Relaxed structures from a DFT study of the reaction SiH3(g) + H* → SiH4(g) (abstraction by a radical) at a surface Si atom on H-covered 4H-SiC(0001)

They can include metastable forms and reference structures, such as a clean host or a free molecule. Learned potentials proposed many of the starting structures, and made any amorphous part.

A slab (C48H27Si49, net moment 1 μB), relaxed in r2SCAN+rVV10 with the first 36 atoms held:
124
Lattice="10.6518 0 0 -5.3259 9.2247 0 0 0 25" pbc="T T F"
H 1.775 0 6
H 7.101 0 6
H -0.888 1.538 6
H 4.438 1.538 6
H 1.775 3.075 6
H 7.101 3.075 6
H -0.888 4.612 6
H 4.438 4.612 6
H -3.551 6.15 6
H 1.775 6.15 6
H -0.888 7.687 6
H 4.438 7.687 6
C 1.775 0 7.08
C 7.101 0 7.08
C -0.888 1.538 7.08
C 4.438 1.538 7.08
C 1.775 3.075 7.08
C 7.101 3.075 7.08
C -0.888 4.612 7.08
C 4.438 4.612 7.08
C -3.551 6.15 7.08
C 1.775 6.15 7.08
C -0.888 7.687 7.08
C 4.438 7.687 7.08
Si 3.551 0 7.707
Si 8.877 0 7.707
Si 0.888 1.538 7.707
Si 6.213 1.538 7.707
Si -1.775 3.075 7.707
Si 3.551 3.075 7.707
Si 0.888 4.612 7.707
Si 6.213 4.612 7.707
Si -1.775 6.15 7.707
Si 3.551 6.15 7.707
Si -4.438 7.687 7.707
Si 0.888 7.687 7.707
C 3.551 0 9.589
C 8.876 0 9.588
C 0.887 1.537 9.589
C 6.214 1.537 9.588
C -1.775 3.075 9.589
C 3.551 3.075 9.589
C 0.887 4.613 9.589
C 6.214 4.613 9.588
C -1.776 6.15 9.588
C 3.551 6.15 9.589
C -4.438 7.687 9.588
C 0.888 7.688 9.588
Si 5.326 0 10.223
Si 10.651 -0.001 10.222
Si 2.663 1.537 10.223
Si 7.989 1.538 10.223
Si 0 3.075 10.223
Si 5.327 3.075 10.222
Si -2.663 4.612 10.223
Si 2.663 4.613 10.223
Si 5.326 6.15 10.223
Si -0.001 6.151 10.222
Si -2.663 7.687 10.223
Si 2.663 7.687 10.223
C 5.326 0 12.114
C 2.663 1.537 12.113
C 7.989 1.538 12.114
C 0 3.075 12.113
C 5.328 3.075 12.11
C -2.663 4.612 12.114
C 2.663 4.613 12.113
C 5.326 6.15 12.114
C -0.001 6.152 12.11
C -2.663 7.688 12.114
C 2.663 7.687 12.114
C 5.325 9.223 12.11
Si 3.55 0 12.742
Si 8.877 0 12.741
Si 0.887 1.537 12.738
Si 6.213 1.538 12.741
Si -1.775 3.075 12.742
Si 3.551 3.075 12.738
Si 0.887 4.613 12.737
Si 6.213 4.612 12.741
Si 3.55 6.15 12.742
Si -1.775 6.15 12.741
Si -4.439 7.687 12.741
Si 0.887 7.687 12.741
C 3.55 0.001 14.628
C 8.876 0 14.626
C 0.883 1.529 14.623
C 6.214 1.538 14.626
C -1.775 3.075 14.628
C 3.56 3.075 14.623
C 0.883 4.621 14.622
C 6.214 4.613 14.626
C 3.55 6.149 14.628
C -1.776 6.15 14.626
C -4.439 7.687 14.626
C 0.887 7.688 14.626
Si 7.101 0 15.244
Si 4.439 1.537 15.248
Si 9.763 1.537 15.248
Si 1.775 3.075 15.215
Si 7.101 3.075 15.245
Si -0.889 4.613 15.248
Si 4.439 4.613 15.248
Si -3.551 6.15 15.244
Si 1.775 6.151 15.248
Si -0.888 7.687 15.245
Si 4.438 7.688 15.245
Si -3.551 9.223 15.248
H 1.774 0 16.739
H 7.101 0 16.736
H -0.886 1.537 16.739
H 4.439 1.538 16.739
H 7.1 3.075 16.737
H -0.886 4.613 16.739
H 4.438 4.611 16.739
H 1.774 6.149 16.739
H -3.551 6.15 16.736
H -0.887 7.687 16.737
H 4.439 7.688 16.737
H 1.927 2.97 18.156
Si 1.959 2.944 19.644
H 1.249 1.736 20.128
H 3.367 2.912 20.105
H 1.29 4.158 20.168
